Relaxed crystal structures

NaBS2 (R-3c), relaxed in r2SCAN+rVV10:
{"group": "R-3c", "cell": {"a": 14.978, "c": 7.318}, "sites": [["Na", "18e", 0.461, 0, 0.25], ["B", "18e", 0.1189, 0, 0.25], ["S", "18e", 0.2367, 0, 0.25], ["S", "18e", 0.8756, 0, 0.25]]}

LiSrB3S6 (Cc), relaxed in r2SCAN+rVV10:
{"group": "Cc", "cell": {"a": 14.951, "b": 8.708, "c": 7.771, "beta": 117.14}, "sites": [["Li", "4a", 0, 0.1092, 0], ["Sr", "4a", 0.162, 0.3784, 0.462], ["B", "4a", 0.2011, 0.0409, 0.8937], ["B", "4a", 0.3286, 0.3227, 0.9116], ["B", "4a", 0.4227, 0.0075, 0.9938], ["S", "4a", 0.0292, 0.3917, 0.0332], ["S", "4a", 0.0873, 0.0468, 0.3598], ["S", "4a", 0.206, 0.2492, 0.8706], ["S", "4a", 0.3054, 0.0884, 0.4442], ["S", "4a", 0.3246, 0.4808, 0.3462], ["S", "4a", 0.4439, 0.2132, 0.0001]]}
